Relaxed structures from a DFT study of a free-standing (100) film of 6 cation layers cut from antipolar orthorhombic (Pbca) ZrO2; indexed on a 10.1 × 5.3 × 5.1 Å cell, bare

They can include metastable forms, forms that only their symmetry keeps from distorting, and reference structures, such as a clean host or a free molecule. Many lattices were held, and may come from another functional. Learned potentials proposed many of the starting structures, and made any amorphous part.

A film (24 O and 12 Zr atoms), relaxed in r2SCAN+rVV10:
36
Lattice="5.0853 0 0 0 5.2627 0 0 0 28.3" pbc="T T F"
O 2.086 3.445 7.007
O 4.629 4.437 7.008
Zr 3.747 2.967 8
Zr 1.204 4.915 8
O 2.513 1.203 8.829
O 5.056 1.414 8.829
O 0.03 3.926 9.434
O 2.572 3.954 9.434
Zr 3.815 0.223 10.275
Zr 1.272 2.394 10.274
O 0.643 0.653 11.224
O 3.185 1.963 11.225
O 0.664 3.27 12.048
O 3.207 4.608 12.048
Zr 3.83 2.817 12.99
Zr 1.288 5.061 12.989
O 5.075 1.247 13.917
O 2.533 1.368 13.918
O 2.548 3.878 14.382
O 0.006 3.999 14.382
Zr 3.793 0.185 15.31
Zr 1.251 2.429 15.31
O 1.874 0.639 16.252
O 4.416 1.977 16.252
O 1.895 3.285 17.075
O 4.438 4.595 17.075
Zr 3.809 2.854 18.025
Zr 1.266 5.026 18.026
O 2.508 1.295 18.866
O 5.051 1.323 18.866
O 0.024 3.835 19.471
O 2.567 4.046 19.471
Zr 3.876 0.335 20.3
Zr 1.334 2.284 20.3
O 0.452 0.813 21.292
O 2.994 1.805 21.293

A film (24 O and 12 Zr atoms), relaxed in r2SCAN+rVV10:
36
Lattice="5.0853 0 0 0 5.2627 0 0 0 28.3" pbc="T T F"
O 0.407 3.503 6.992
O 2.95 4.412 6.992
Zr 3.881 2.976 8.006
Zr 1.338 4.939 8.005
O 0.059 1.321 8.832
O 2.602 1.333 8.832
O 5.052 3.943 9.448
O 2.509 3.975 9.448
Zr 3.834 0.245 10.285
Zr 1.292 2.411 10.286
O 0.661 0.669 11.244
O 3.203 1.987 11.244
O 0.691 3.292 12.059
O 3.233 4.629 12.059
Zr 3.856 2.841 13.004
Zr 1.314 5.084 13.005
O 0.015 1.271 13.933
O 2.558 1.39 13.933
O 2.577 3.901 14.397
O 0.034 4.024 14.397
Zr 3.82 0.209 15.326
Zr 1.277 2.452 15.325
O 1.9 0.661 16.268
O 4.443 1.999 16.268
O 1.923 3.306 17.091
O 4.465 4.616 17.091
Zr 3.837 2.875 18.042
Zr 1.294 5.046 18.041
O 2.536 1.314 18.881
O 5.079 1.343 18.882
O 0.053 3.854 19.486
O 2.596 4.065 19.487
Zr 3.905 0.354 20.315
Zr 1.362 2.302 20.316
O 0.481 0.831 21.307
O 3.023 1.824 21.308
